Relaxed crystal structures

GdPtGe2 (Immm), relaxed in r2SCAN:
{"group": "Immm", "cell": {"a": 4.356, "b": 8.728, "c": 16.456}, "sites": [["Gd", "4g", 0, 0.2392, 0], ["Gd", "4i", 0, 0, 0.2016], ["Pt", "8l", 0, 0.2471, 0.3513], ["Ge", "4i", 0, 0, 0.4271], ["Ge", "4j", 0.5, 0, 0.074], ["Ge", "8l", 0, 0.3495, 0.2006]]}

GdNiGe2 (Cmcm), relaxed in r2SCAN:
{"group": "Cmcm", "cell": {"a": 4.141, "b": 16.621, "c": 4.145}, "sites": [["Gd", "4c", 0, 0.1079, 0.25], ["Ni", "4c", 0, 0.3197, 0.25], ["Ge", "4c", 0, 0.4577, 0.25], ["Ge", "4c", 0, 0.7496, 0.25]]}

LuPtSi2 (Immm), relaxed in r2SCAN:
{"group": "Immm", "cell": {"a": 4.15, "b": 8.378, "c": 15.996}, "sites": [["Lu", "4g", 0, 0.2389, 0], ["Lu", "4i", 0, 0, 0.1992], ["Pt", "8l", 0, 0.2464, 0.3526], ["Si", "4i", 0, 0, 0.4293], ["Si", "4j", 0.5, 0, 0.0721], ["Si", "8l", 0, 0.3504, 0.2039]]}

LuPtSi2 (Immm), relaxed in PBE:
{"group": "Immm", "cell": {"a": 4.189, "b": 8.433, "c": 15.984}, "sites": [["Lu", "4g", 0, 0.2384, 0], ["Lu", "4i", 0, 0, 0.1994], ["Pt", "8l", 0, 0.2475, 0.3522], ["Si", "4i", 0, 0, 0.4284], ["Si", "4j", 0.5, 0, 0.0723], ["Si", "8l", 0, 0.3521, 0.2021]]}

YPtSi2 (Immm), relaxed in r2SCAN:
{"group": "Immm", "cell": {"a": 4.235, "b": 8.465, "c": 16.049}, "sites": [["Y", "4g", 0, 0.2414, 0], ["Y", "4i", 0, 0, 0.2006], ["Pt", "8l", 0, 0.2456, 0.3514], ["Si", "4i", 0, 0, 0.4283], ["Si", "4j", 0.5, 0, 0.0724], ["Si", "8l", 0, 0.3506, 0.2017]]}

GdPtSi2 (Immm), relaxed in r2SCAN:
{"group": "Immm", "cell": {"a": 4.261, "b": 8.497, "c": 16.099}, "sites": [["Gd", "4g", 0, 0.2424, 0], ["Gd", "4i", 0, 0, 0.2011], ["Pt", "8l", 0, 0.2452, 0.3512], ["Si", "4i", 0, 0, 0.4281], ["Si", "4j", 0.5, 0, 0.0725], ["Si", "8l", 0, 0.3508, 0.2014]]}
